Relaxed point defects in Cs4SnTe2Se2 (Pnma)

Each is one defect in a periodic cell, named by the atoms that it adds and removes. Nearby atoms may have rearranged, and its site needn't be the most stable one. Unless it was free, the lattice is the bulk crystal's, which may come from another functional.

Se in place of one Cs atom (Cs31Se17Sn8Te16, charge -2, atomic moments summing to 0.5 μB), loosely relaxed in r2SCAN:
72
Lattice="0 11.2544 -9.4876 0 11.2544 9.4876 16.0124 0 0" pbc="T T T"
Se 6.857 11.935 -8.068
Cs 11.389 10.782 -7.928
Sn 5.566 13.945 -7.185
Sn 13.369 14.014 -6.851
Se 14.484 11.863 -6.153
Te 10.766 14.081 -5.817
Te 10.818 8.422 -4.9
Cs 14.972 8.561 -4.781
Cs 1.303 13.741 -4.77
Cs 7.779 11.072 -4.709
Cs 8.059 16.875 -4.726
Cs 7.975 5.627 -4.62
Te 5.445 14.087 -4.331
Te 5.246 8.367 -3.357
Se 1.382 6.429 -3.321
Se 1.466 17.367 -3.325
Cs 12.589 5.144 -3.184
Cs 12.413 11.742 -3.201
Cs 12.531 16.332 -3.184
Se 1.445 10.601 -3.118
Sn 2.599 8.458 -2.47
Sn 10.604 8.435 -2.116
Sn 10.636 19.65 -2.142
Cs 4.542 11.718 -1.467
Cs 4.368 5.043 -1.393
Se 9.468 6.312 -1.373
Se 9.373 10.507 -1.366
Cs 4.574 16.348 -1.43
Se 9.429 17.565 -1.385
Se 1.692 2.736 -1.188
Te 13.221 8.462 -1.119
Te 13.235 19.626 -1.107
Te 13.085 2.783 -0.131
Cs 9.142 2.859 -0.093
Te 13.196 14.019 -0.137
Cs 9.131 14.053 -0.059
Cs 0.007 5.532 0.005
Cs 0.079 16.782 0.016
Cs 0.056 22.425 0.049
Cs 0.05 11.227 0.111
Cs 6.845 19.737 0.09
Cs 6.866 8.326 0.202
Te 2.831 19.575 0.16
Te 2.782 8.38 0.333
Te 2.818 2.703 1.255
Te 2.872 14.084 1.266
Se 6.693 4.87 1.495
Cs 11.578 6.073 1.549
Se 6.655 11.96 1.489
Se 6.678 16.178 1.528
Cs 11.536 10.757 1.558
Cs 11.536 17.338 1.571
Sn 5.484 14.07 2.27
Sn 13.465 14.043 2.65
Cs 3.626 5.98 3.274
Cs 3.552 10.758 3.297
Se 14.638 16.167 3.342
Cs 3.592 17.531 3.31
Se 14.663 4.787 3.392
Se 14.652 11.943 3.387
Te 10.85 14.04 3.664
Te 10.888 8.401 4.562
Cs 14.928 8.25 4.668
Cs 8.004 11.2 4.8
Te 5.278 14.035 5.036
Cs 1.211 14.075 4.957
Te 5.24 8.369 5.897
Se 1.375 10.315 6.103
Cs 12.611 11.693 6.333
Sn 2.601 8.264 6.884
Se 9.457 10.51 8.043
Cs 4.351 11.653 8.13

Te in place of one Cs atom (Cs31Se16Sn8Te17, charge +1), loosely relaxed in r2SCAN:
72
Lattice="0 11.2544 -9.4876 0 11.2544 9.4876 16.0124 0 0" pbc="T T T"
Cs 11.552 10.834 -8.03
Se 6.6 11.944 -8.022
Cs 3.63 10.46 -6.185
Se 15.173 12.431 -6.174
Te 11.067 14.063 -5.903
Te 1.572 13.42 -5.725
Te 10.872 8.501 -4.985
Cs 14.944 8.3 -4.785
Cs 7.956 11.14 -4.678
Te 4.732 13.951 -4.568
Te 5.261 8.353 -3.445
Se 1.48 6.244 -3.31
Se 1.398 10.438 -3.321
Cs 12.442 5.125 -3.245
Cs 12.715 11.745 -3.227
Cs 12.7 16.477 -3.243
Se 1.217 17.678 -3.218
Sn 2.601 8.373 -2.53
Sn 10.605 8.471 -2.201
Sn 10.572 19.725 -2.153
Cs 4.514 5.135 -1.522
Se 9.395 6.37 -1.456
Se 9.453 10.591 -1.464
Cs 4.282 16.338 -1.498
Se 9.448 17.573 -1.469
Cs 4.366 11.709 -1.432
Te 13.21 8.45 -1.191
Te 13.184 19.759 -1.144
Te 13.32 2.798 -0.224
Te 13.17 14.081 -0.193
Cs 15.915 5.792 -0.14
Cs 9.143 14.08 -0.066
Cs 15.974 22.332 -0.087
Cs 9.151 2.876 -0.012
Cs 0.028 11.309 -0.006
Cs -0.001 16.825 0.049
Cs 6.859 19.579 0.016
Cs 6.889 8.485 0.119
Te 2.825 8.369 0.247
Te 2.828 19.695 0.217
Te 2.631 2.674 1.222
Te 2.779 14.041 1.244
Se 6.601 11.956 1.429
Se 6.562 16.159 1.393
Se 6.426 4.862 1.523
Cs 11.484 6.241 1.51
Cs 11.53 10.793 1.496
Cs 11.526 17.377 1.485
Sn 5.391 2.723 2.249
Sn 5.414 14.052 2.185
Sn 13.608 3.138 2.503
Sn 13.395 14.084 2.582
Se 14.675 5.275 3.172
Cs 3.539 10.726 3.246
Cs 3.55 17.337 3.243
Cs 3.051 5.98 3.322
Se 14.581 11.979 3.308
Se 14.584 16.178 3.342
Te 10.778 14.088 3.586
Te 10.788 8.49 4.555
Cs 14.867 8.604 4.688
Cs 8.016 11.292 4.74
Cs 8.033 16.877 4.693
Cs 7.901 5.749 4.798
Cs 1.12 14.054 4.819
Te 5.229 14.072 4.977
Te 5.12 8.339 5.876
Se 1.467 10.638 6.212
Cs 12.443 11.785 6.229
Sn 2.52 8.451 6.932
Cs 4.595 11.621 7.915
Se 9.358 10.56 8.112

Te in place of one Cs atom (Cs31Se16Sn8Te17, charge +3), relaxed in r2SCAN:
72
Lattice="0 11.2544 -9.4876 0 11.2544 9.4876 16.0124 0 0" pbc="T T T"
Cs 11.961 10.392 -8.192
Se 6.519 11.835 -7.876
Sn 5.305 13.886 -7.175
Se 15.406 11.741 -6.695
Te 11.497 13.769 -6.587
Cs 3.445 10.787 -5.91
Te 10.855 8.357 -4.979
Cs 14.933 8.334 -4.902
Cs 7.947 10.963 -4.662
Te 4.978 14.103 -4.469
Cs 1.055 13.969 -4.222
Te 5.167 8.477 -3.487
Cs 12.377 16.207 -3.465
Cs 12.488 5.051 -3.315
Se 1.416 6.392 -3.324
Cs 12.566 11.613 -3.289
Se 1.279 10.558 -3.17
Se 1.148 18.035 -3.091
Sn 2.552 8.487 -2.486
Sn 10.512 19.577 -2.31
Sn 10.625 8.341 -2.192
Cs 4.4 5.169 -1.664
Se 9.233 17.505 -1.621
Se 9.479 10.478 -1.48
Cs 4.378 16.499 -1.459
Te 13.149 19.435 -1.464
Se 9.459 6.233 -1.398
Cs 4.419 11.756 -1.391
Te 13.245 8.369 -1.218
Te 14.635 2.361 -0.589
Te 13.155 14.002 -0.27
Cs 8.895 2.729 -0.121
Cs 0.027 5.96 -0.122
Cs 9.063 13.988 -0.091
Cs 6.926 8.458 0.062
Cs 16.004 11.291 0.097
Cs 15.793 16.885 0.05
Te 0.742 0.436 0.242
Cs 7.012 19.688 0.174
Te 2.871 8.474 0.287
Te 2.191 20.189 0.605
Te 2.593 2.614 1.002
Te 2.739 14.193 1.162
Se 6.121 4.789 1.403
Cs 11.548 10.729 1.446
Se 6.576 16.221 1.367
Cs 11.356 17.257 1.375
Cs 11.685 6.112 1.482
Se 6.511 11.977 1.462
Sn 5.374 14.134 2.123
Sn 14.136 2.672 2.197
Sn 13.388 14.037 2.523
Se 15.055 4.784 3.185
Se 14.485 16.191 3.248
Cs 3.414 10.921 3.286
Se 14.629 11.981 3.335
Cs 3.547 17.446 3.26
Cs 3.124 6.15 3.388
Te 10.791 13.991 3.547
Te 10.648 8.374 4.384
Cs 14.682 8.528 4.529
Cs 7.633 5.909 4.697
Cs 8.067 11.363 4.699
Cs 8.052 16.812 4.713
Cs 1.023 14.252 4.836
Te 5.155 14.125 4.9
Te 4.853 8.699 6.239
Cs 12.508 11.638 6.219
Se 1.172 11.131 7.003
Sn 2.31 8.79 7.294
Se 9.47 10.48 8.039
Cs 4.769 12.003 7.974

Te in place of one Cs atom (Cs31Se16Sn8Te17, charge -1), relaxed in r2SCAN:
72
Lattice="0 11.2544 -9.4876 0 11.2544 9.4876 16.0124 0 0" pbc="T T T"
Cs 0.064 11.274 -9.417
Cs 11.621 10.685 -7.994
Se 6.638 11.904 -7.983
Sn 13.376 14.008 -6.86
Cs 3.532 10.754 -6.221
Se 14.68 11.975 -6.109
Te 10.74 13.909 -5.919
Te 10.855 8.395 -4.957
Cs 1.349 14.421 -5.013
Cs 14.907 8.402 -4.789
Cs 8.018 11.181 -4.723
Te 5.285 13.976 -4.512
Te 5.205 8.373 -3.601
Se 1.587 17.807 -3.527
Se 1.378 6.276 -3.263
Se 1.4 10.497 -3.314
Cs 12.277 16.31 -3.285
Cs 12.596 5.109 -3.214
Cs 12.528 11.674 -3.235
Sn 2.584 8.391 -2.56
Sn 10.602 8.383 -2.169
Sn 10.55 19.647 -2.208
Cs 4.596 16.429 -1.597
Se 9.417 6.267 -1.469
Cs 4.496 11.683 -1.521
Se 9.309 17.573 -1.468
Cs 4.461 5.143 -1.404
Se 9.406 10.476 -1.409
Te 13.185 19.588 -1.231
Te 13.203 8.387 -1.137
Te 13.234 2.753 -0.174
Te 13.169 14.012 -0.233
Cs 9.191 2.671 -0.072
Cs 9.118 14.029 -0.127
Cs 15.962 16.762 -0.117
Cs 0.045 11.148 0.036
Cs 6.857 8.346 0.123
Te 2.898 8.425 0.205
Te 2.715 19.565 0.224
Cs 6.908 19.721 0.235
Cs 0.19 5.6 0.294
Te 2.898 2.678 1.072
Te 2.822 14.046 1.118
Se 6.752 4.796 1.329
Se 6.637 11.943 1.42
Se 6.62 16.149 1.403
Cs 11.434 6.023 1.515
Cs 11.526 10.738 1.505
Cs 11.464 17.336 1.468
Sn 5.429 14.041 2.144
Sn 5.462 2.812 2.19
Sn 13.412 14.067 2.545
Se 14.606 16.19 3.217
Cs 3.585 10.603 3.268
Se 14.599 11.982 3.315
Cs 3.496 17.321 3.265
Se 14.424 4.914 3.367
Te 2.145 7.011 3.421
Te 10.811 14.067 3.575
Te 10.746 8.427 4.5
Cs 14.884 8.535 4.615
Cs 7.696 5.77 4.653
Cs 8.031 11.304 4.742
Cs 7.989 16.88 4.739
Cs 1.156 14.073 4.775
Te 5.201 14.089 4.92
Te 5.388 8.619 6.145
Se 1.484 10.703 6.266
Cs 12.499 11.693 6.261
Sn 2.754 8.65 6.953
Cs 4.694 11.882 7.986
Se 9.434 10.513 8.065

Te in place of one Cs atom (Cs31Se16Sn8Te17, charge -3), loosely relaxed in r2SCAN:
72
Lattice="0 11.2544 -9.4876 0 11.2544 9.4876 16.0124 0 0" pbc="T T T"
Se 6.77 11.971 -8.137
Cs 11.678 10.813 -8.029
Se 14.903 12.2 -6.425
Cs 3.317 11.07 -6.198
Te 10.981 14.039 -5.911
Cs 1.57 15.108 -5.485
Te 10.984 8.531 -5.04
Cs 8.021 5.802 -4.89
Cs 14.997 8.385 -4.89
Cs 8.106 11.293 -4.832
Te 5.365 14.082 -4.711
Te 5.206 8.576 -3.788
Se 1.475 6.191 -3.422
Se 1.28 10.58 -3.255
Cs 12.504 5.256 -3.235
Cs 13.339 11.907 -3.199
Cs 13.034 16.258 -3.201
Se 1.234 17.842 -3.248
Sn 2.538 8.433 -2.73
Sn 10.69 8.584 -2.262
Te 0.568 13.844 -2.325
Sn 10.651 19.612 -2.206
Cs 3.945 16.129 -1.676
Cs 4.683 5.324 -1.589
Se 9.408 6.498 -1.591
Cs 4.067 11.966 -1.642
Se 9.525 10.687 -1.538
Se 9.495 17.491 -1.519
Te 13.257 19.665 -1.194
Te 13.241 8.486 -1.136
Te 13.222 2.867 -0.373
Cs 9.22 2.74 -0.293
Cs 6.834 8.615 -0.164
Cs 9.022 14.072 -0.199
Cs 0.191 5.665 -0.114
Te 12.882 14.064 0.005
Cs 15.982 16.626 -0.007
Te 2.894 8.405 0.057
Cs 6.85 19.553 0.059
Cs 16.01 11.293 0.152
Te 2.785 19.8 0.234
Te 3.101 2.83 0.748
Se 6.919 4.927 1.251
Se 6.537 16.139 1.32
Se 6.628 11.926 1.417
Te 2.838 13.973 1.401
Cs 11.287 6.128 1.455
Cs 11.455 10.82 1.507
Cs 11.481 17.361 1.474
Sn 5.616 2.893 2.001
Sn 5.47 14.027 2.257
Sn 13.517 2.942 2.418
Sn 13.248 14.105 2.721
Se 14.443 5.227 2.981
Cs 3.662 10.478 3.155
Cs 3.563 17.399 3.152
Se 14.484 12.019 3.431
Se 14.527 16.187 3.359
Te 10.656 14.117 3.814
Te 10.863 8.446 4.504
Cs 14.912 8.612 4.583
Cs 7.904 5.721 4.688
Cs 8.033 11.169 4.75
Cs 1.141 14.072 4.84
Te 5.477 14.116 5.045
Te 5.235 8.343 5.996
Se 1.569 10.73 6.094
Cs 12.41 11.708 6.276
Sn 2.596 8.556 6.916
Cs 4.758 11.668 7.897
Se 9.419 10.421 8.09
Cs 0.129 11.377 9.301

Te in place of one Cs atom (Cs31Se16Sn8Te17, charge +2, atomic moments summing to 0.6 μB), relaxed in r2SCAN:
72
Lattice="0 11.2544 -9.4876 0 11.2544 9.4876 16.0124 0 0" pbc="T T T"
Te 0.272 11.286 -9.44
Cs 12.055 10.381 -8.21
Se 6.43 11.998 -7.99
Se 15.386 11.676 -6.736
Te 11.46 13.705 -6.523
Cs 3.406 10.898 -6.108
Te 10.87 8.382 -4.994
Cs 14.975 8.31 -4.889
Cs 7.95 11.122 -4.767
Cs 7.998 5.624 -4.725
Cs 1.245 14.041 -4.419
Te 5.203 14.15 -4.426
Te 5.203 8.535 -3.536
Cs 12.392 16.192 -3.474
Cs 12.487 5.05 -3.309
Se 1.484 6.371 -3.288
Cs 12.596 11.595 -3.313
Se 1.331 10.559 -3.244
Se 1.153 17.791 -3.205
Sn 2.603 8.501 -2.519
Sn 10.576 19.578 -2.279
Sn 10.64 8.361 -2.207
Cs 4.52 5.219 -1.459
Se 9.488 10.504 -1.516
Se 9.273 17.543 -1.531
Se 9.47 6.26 -1.415
Cs 4.468 11.797 -1.421
Cs 4.412 16.482 -1.44
Te 13.215 19.392 -1.445
Te 13.255 8.343 -1.2
Te 14.495 2.334 -0.61
Te 13.109 13.982 -0.273
Cs 8.933 2.707 -0.115
Cs 0.126 5.851 -0.08
Cs 9.04 14.008 -0.067
Cs 15.996 11.276 0.01
Cs 15.816 16.758 0.011
Cs 6.951 8.478 0.071
Cs 7.006 19.828 0.166
Te 2.867 8.531 0.264
Te 2.011 20.027 0.53
Te 2.75 14.189 1.197
Te 2.707 2.958 1.333
Cs 11.528 10.716 1.441
Se 6.571 16.231 1.447
Cs 11.39 17.269 1.41
Se 6.555 4.964 1.504
Cs 11.625 6.05 1.499
Se 6.503 11.991 1.531
Sn 14.091 2.602 2.19
Sn 5.364 14.144 2.212
Sn 5.351 2.891 2.283
Sn 13.389 14.023 2.512
Se 14.959 4.737 3.166
Se 14.502 16.167 3.244
Cs 3.37 10.93 3.29
Se 14.653 11.965 3.273
Cs 3.54 17.465 3.288
Cs 3.353 6.223 3.353
Te 10.799 13.983 3.557
Te 10.692 8.385 4.414
Cs 14.741 8.478 4.509
Cs 7.655 5.981 4.801
Cs 8.04 11.411 4.794
Cs 1.006 14.226 4.891
Te 5.113 14.13 4.995
Cs 12.566 11.59 6.167
Te 4.753 8.738 6.283
Se 0.848 10.83 6.805
Sn 2.162 8.615 7.216
Se 9.568 10.493 8.053
Cs 4.208 12.029 8.118

Te in place of one Cs atom (Cs31Se16Sn8Te17, charge -2, atomic moments summing to 0.5 μB), loosely relaxed in r2SCAN:
72
Lattice="0 11.2544 -9.4876 0 11.2544 9.4876 16.0124 0 0" pbc="T T T"
Se 6.719 11.977 -8.135
Cs 11.715 10.822 -8.041
Se 14.892 12.2 -6.375
Cs 3.395 11.048 -6.273
Te 10.951 14.034 -5.964
Cs 1.551 15.037 -5.498
Te 10.917 8.52 -5.059
Cs 14.928 8.431 -4.949
Cs 8.128 11.354 -4.852
Cs 8.012 5.767 -4.848
Te 5.329 14.092 -4.718
Te 5.187 8.62 -3.753
Se 1.442 6.356 -3.433
Cs 12.457 5.222 -3.263
Se 1.239 10.637 -3.349
Cs 12.674 16.341 -3.282
Cs 13.194 11.888 -3.229
Se 1.277 17.744 -3.22
Sn 2.57 8.516 -2.683
Sn 10.66 8.577 -2.282
Te 0.812 13.438 -2.333
Sn 10.624 19.646 -2.212
Cs 4.668 5.352 -1.564
Se 9.383 6.508 -1.566
Se 9.543 10.709 -1.555
Cs 4.272 11.929 -1.579
Cs 4.161 16.191 -1.646
Se 9.449 17.521 -1.539
Te 13.237 8.456 -1.204
Te 13.241 19.664 -1.217
Te 13.263 2.887 -0.356
Cs 9.246 2.736 -0.199
Cs 0.151 5.683 -0.103
Cs 6.865 8.616 -0.11
Cs 9.075 14.085 -0.138
Te 12.987 14.068 -0.061
Cs 0.073 16.527 -0.043
Te 2.887 8.472 0.076
Cs 6.85 19.615 0.065
Cs 15.937 11.063 0.236
Te 2.78 19.765 0.25
Te 3.054 2.864 0.759
Se 6.897 4.928 1.225
Cs 11.325 6.115 1.428
Se 6.64 11.958 1.441
Te 2.86 13.982 1.385
Se 6.566 16.166 1.354
Cs 11.506 17.368 1.445
Cs 11.488 10.803 1.482
Sn 5.581 2.911 1.995
Sn 5.476 14.06 2.26
Sn 13.514 2.937 2.429
Sn 13.306 14.102 2.68
Se 14.441 5.206 3.046
Cs 3.66 10.546 3.207
Cs 3.576 17.413 3.172
Se 14.57 16.187 3.34
Se 14.525 12.023 3.433
Te 10.693 14.104 3.706
Te 10.83 8.455 4.492
Cs 7.829 5.771 4.635
Cs 14.921 8.536 4.647
Cs 8.003 11.217 4.764
Cs 1.191 14.09 4.868
Te 5.406 14.13 5.046
Te 5.212 8.364 5.999
Se 1.52 10.653 6.115
Cs 12.416 11.734 6.27
Sn 2.589 8.505 6.946
Cs 4.706 11.68 7.902
Se 9.415 10.46 8.087
Cs 0.134 11.379 9.343

Te in place of one Sn atom (Cs32Se16Sn7Te17, charge +2), relaxed in r2SCAN:
72
Lattice="0 11.2544 -9.4876 0 11.2544 9.4876 16.0124 0 0" pbc="T T T"
Se 6.716 12.061 -8.165
Cs 11.569 10.72 -7.933
Sn 13.46 14.062 -6.95
Cs 3.404 10.659 -6.23
Se 14.66 11.965 -6.204
Te 10.826 14.061 -5.973
Te 10.78 8.372 -4.894
Cs 14.861 8.429 -4.812
Cs 8.099 11.132 -4.694
Te 5.288 14.07 -4.637
Cs 0.984 14.067 -4.489
Te 5.196 8.505 -3.607
Cs 12.482 5.134 -3.263
Se 1.414 6.352 -3.315
Se 1.383 10.568 -3.294
Se 1.389 17.566 -3.3
Cs 12.512 11.733 -3.235
Cs 12.512 16.401 -3.237
Sn 2.581 8.462 -2.578
Sn 10.547 8.425 -2.117
Sn 10.55 19.708 -2.123
Cs 4.516 5.211 -1.649
Se 9.412 10.565 -1.415
Cs 4.423 11.729 -1.432
Cs 4.429 16.405 -1.434
Se 9.413 17.568 -1.422
Se 9.307 6.333 -1.33
Te 13.167 8.426 -1.159
Te 13.168 19.702 -1.159
Cs 9.406 2.809 -0.25
Te 13.31 2.812 -0.245
Te 13.204 14.067 -0.206
Cs 15.874 5.802 -0.069
Cs 15.875 22.332 -0.071
Cs 6.853 8.598 0.042
Cs 15.988 11.263 0.033
Cs 9.17 14.067 -0.03
Cs 15.99 16.872 0.029
Cs 6.856 19.535 0.039
Te 2.837 8.427 0.201
Te 2.839 19.704 0.194
Te 2.91 2.814 1.206
Te 2.784 14.07 1.167
Se 6.718 4.814 1.318
Se 6.593 11.968 1.424
Se 6.595 16.164 1.427
Cs 11.542 10.776 1.523
Cs 11.538 17.36 1.52
Cs 11.568 6.157 1.555
Te 5.5 2.811 2.121
Sn 5.402 14.066 2.163
Sn 13.435 14.07 2.578
Cs 3.503 10.786 3.234
Cs 3.501 17.347 3.232
Se 14.656 4.909 3.282
Cs 3.403 6.218 3.254
Se 14.612 11.962 3.326
Se 14.612 16.178 3.324
Te 10.814 14.067 3.575
Te 10.786 8.507 4.589
Cs 14.865 8.453 4.671
Cs 8.024 11.308 4.732
Cs 8.022 16.827 4.735
Cs 8.104 5.744 4.789
Cs 1.106 14.069 4.808
Te 5.18 14.066 4.943
Te 5.202 8.377 5.876
Se 1.418 10.528 6.169
Cs 12.48 11.745 6.225
Sn 2.587 8.418 6.902
Cs 4.52 11.669 7.839
Se 9.309 10.544 8.154

Cs in place of one Se atom (Cs33Se15Sn8Te16, charge +1), loosely relaxed in r2SCAN:
72
Lattice="0 11.2544 -9.4876 0 11.2544 9.4876 16.0124 0 0" pbc="T T T"
Se 6.616 11.964 -8.075
Cs 11.564 10.653 -8.019
Sn 13.433 13.973 -6.871
Cs 3.638 10.624 -6.357
Se 14.549 11.805 -6.229
Te 10.782 13.95 -5.993
Cs 1.254 13.614 -5.038
Te 10.82 8.455 -4.891
Cs 8.031 5.669 -4.691
Cs 7.991 11.269 -4.732
Cs 14.846 8.422 -4.641
Te 5.125 14.122 -4.578
Te 5.281 8.488 -3.518
Se 1.482 6.327 -3.366
Se 1.462 10.528 -3.361
Cs 11.943 16.258 -3.361
Cs 12.509 11.753 -3.197
Cs 12.274 5.109 -3.085
Sn 2.642 8.431 -2.588
Cs 15.738 16.664 -2.647
Sn 10.637 19.696 -2.241
Sn 10.573 8.484 -2.112
Cs 4.57 5.14 -1.554
Cs 4.494 11.795 -1.534
Cs 4.725 16.534 -1.465
Se 9.418 10.623 -1.426
Se 9.343 17.677 -1.423
Se 9.344 6.415 -1.331
Te 13.309 19.552 -1.344
Te 13.19 8.461 -1.083
Te 13.292 2.831 -0.152
Te 13.471 14.396 -0.207
Cs 9.127 2.793 -0.1
Cs 0.062 11.32 -0.059
Cs 9.169 14.103 -0.109
Cs 6.86 19.845 -0.059
Cs 0.051 5.612 -0.032
Cs 6.855 8.532 0.13
Te 2.832 19.641 0.075
Te 2.799 8.472 0.197
Te 2.828 2.782 1.05
Cs 0.253 17.034 1.028
Te 2.873 14.175 1.116
Se 6.618 4.912 1.4
Se 6.64 12.034 1.373
Se 6.732 16.233 1.444
Cs 11.552 6.052 1.515
Cs 11.488 10.809 1.5
Cs 11.492 17.425 1.524
Sn 5.415 2.81 2.126
Sn 5.495 14.14 2.149
Sn 13.421 14.127 2.603
Cs 3.571 6.133 3.145
Cs 3.558 10.826 3.21
Se 14.607 11.987 3.205
Cs 3.76 17.45 3.276
Se 14.654 4.78 3.542
Te 10.778 14.072 3.477
Se 14.502 16.112 3.724
Cs 14.833 8.731 4.39
Te 10.827 8.427 4.468
Cs 7.855 5.786 4.705
Cs 7.964 11.207 4.712
Cs 1.19 13.992 4.892
Te 5.251 14.082 4.92
Te 5.184 8.45 5.778
Se 1.404 10.535 6.109
Cs 12.563 11.821 6.235
Sn 2.423 8.217 6.672
Cs 4.422 11.627 7.884
Se 9.56 10.594 7.985
Cs 0.052 11.147 9.397

Cs in place of one Se atom (Cs33Se15Sn8Te16, charge +3), relaxed in r2SCAN:
72
Lattice="0 11.2544 -9.4876 0 11.2544 9.4876 16.0124 0 0" pbc="T T T"
Cs 11.434 10.717 -7.97
Se 6.777 11.896 -7.855
Sn 13.437 14.031 -6.833
Cs 3.652 10.657 -6.242
Se 14.556 11.853 -6.235
Te 10.813 13.99 -5.895
Cs 1.184 13.711 -4.936
Cs 8.075 16.676 -4.877
Te 10.875 8.452 -4.819
Cs 8.065 5.671 -4.592
Cs 14.843 8.418 -4.626
Cs 8.052 11.24 -4.574
Te 5.086 14.147 -4.557
Te 5.267 8.457 -3.518
Se 1.461 6.317 -3.338
Se 1.451 10.529 -3.347
Cs 12.541 11.722 -3.175
Cs 12.083 16.281 -3.197
Cs 12.369 5.146 -3.087
Cs 15.787 17.827 -2.937
Sn 2.627 8.428 -2.588
Sn 10.372 19.708 -2.28
Sn 10.599 8.468 -2.041
Cs 4.536 5.16 -1.544
Cs 4.513 11.754 -1.537
Cs 5.066 16.389 -1.452
Se 9.188 17.624 -1.462
Se 9.417 10.594 -1.367
Se 9.368 6.383 -1.311
Te 13.01 19.695 -1.291
Te 13.196 8.457 -0.925
Cs 9.236 2.787 -0.058
Te 13.25 2.866 -0.116
Cs 0.011 11.306 -0.07
Cs 9.214 14.118 -0.089
Te 13.248 14.189 -0.125
Te 2.6 19.385 -0.121
Cs 15.928 0.044 -0.038
Cs 0.004 5.62 -0.045
Cs 6.888 8.503 0.126
Te 2.771 8.456 0.199
Cs 7.004 19.714 0.387
Cs 0.097 16.512 0.698
Te 2.933 2.615 1.002
Te 2.976 14.189 1.086
Se 6.639 4.831 1.363
Se 6.687 12.036 1.358
Cs 11.41 6.004 1.525
Cs 11.368 10.917 1.505
Cs 11.439 17.42 1.545
Se 6.791 16.248 1.574
Sn 5.479 2.741 2.176
Sn 5.558 14.128 2.177
Sn 13.372 14.101 2.679
Cs 3.637 6.049 2.984
Cs 3.587 10.865 3.041
Cs 14.288 8.555 3.345
Se 14.616 11.993 3.33
Cs 3.704 17.374 3.353
Se 14.655 4.868 3.549
Te 10.76 14.124 3.607
Se 14.522 16.147 3.612
Te 10.553 8.421 4.432
Cs 8.107 11.433 4.607
Te 5.186 14.048 4.934
Cs 1.152 14.072 4.855
Se 1.12 9.804 5.602
Te 5.433 8.498 5.829
Cs 12.418 11.771 6.263
Sn 3.008 8.855 6.833
Se 9.244 10.571 8.003
Cs 5.288 11.938 8.003

Cs in place of one Se atom (Cs33Se15Sn8Te16, charge -1), loosely relaxed in r2SCAN:
72
Lattice="0 11.2544 -9.4876 0 11.2544 9.4876 16.0124 0 0" pbc="T T T"
Se 6.527 11.936 -8.053
Cs 11.526 10.836 -7.989
Sn 13.498 14.095 -6.779
Cs 3.526 10.632 -6.326
Se 14.512 11.68 -6.25
Te 10.422 13.933 -5.853
Cs 1.097 13.64 -5.022
Te 10.764 8.443 -4.907
Cs 8.084 5.622 -4.651
Cs 14.812 8.478 -4.669
Cs 7.947 11.315 -4.743
Te 5 14.085 -4.565
Cs 12.219 16.334 -3.614
Te 5.3 8.437 -3.501
Se 1.453 6.33 -3.391
Se 1.483 10.509 -3.323
Cs 12.399 11.806 -3.336
Cs 12.268 5.093 -3.073
Sn 2.649 8.403 -2.58
Cs 15.874 16.902 -2.527
Sn 10.625 19.697 -2.287
Sn 10.549 8.47 -2.124
Cs 4.452 5.09 -1.516
Cs 4.54 11.721 -1.539
Cs 4.763 16.514 -1.518
Se 9.419 17.618 -1.495
Se 9.348 10.575 -1.413
Se 9.384 6.381 -1.295
Te 13.264 19.645 -1.325
Te 13.173 8.489 -1.129
Te 13.214 2.749 -0.285
Te 13.483 14.427 -0.27
Cs 9.246 14.107 -0.249
Cs 0.007 11.268 -0.104
Cs 6.911 19.791 -0.066
Cs 15.961 22.449 -0.046
Cs 9.147 2.819 0.089
Cs 15.975 5.553 0.065
Te 2.862 19.596 0.096
Te 2.799 8.423 0.202
Cs 6.847 8.412 0.194
Te 2.745 2.715 1.042
Te 2.929 14.127 1.139
Cs 0.336 16.951 1.105
Se 6.445 4.914 1.411
Se 6.723 12.004 1.367
Se 6.769 16.189 1.441
Cs 11.752 5.924 1.53
Cs 11.485 10.812 1.456
Cs 11.547 17.509 1.471
Sn 5.312 2.786 2.137
Sn 5.555 14.087 2.161
Sn 13.393 14.174 2.534
Cs 3.598 10.759 3.221
Se 14.585 12.047 3.152
Cs 3.178 6.035 3.262
Cs 3.812 17.434 3.293
Te 10.748 14.107 3.386
Se 15.419 5.408 3.66
Se 14.446 16.149 3.706
Te 10.789 8.427 4.415
Cs 14.872 8.804 4.406
Cs 7.912 5.572 4.644
Cs 7.99 11.176 4.729
Te 5.279 14.064 4.933
Cs 1.112 13.995 4.955
Te 5.309 8.437 5.748
Se 1.498 10.595 6.137
Cs 12.513 11.82 6.184
Sn 2.551 8.273 6.651
Cs 4.459 11.607 7.922
Se 9.503 10.568 7.969
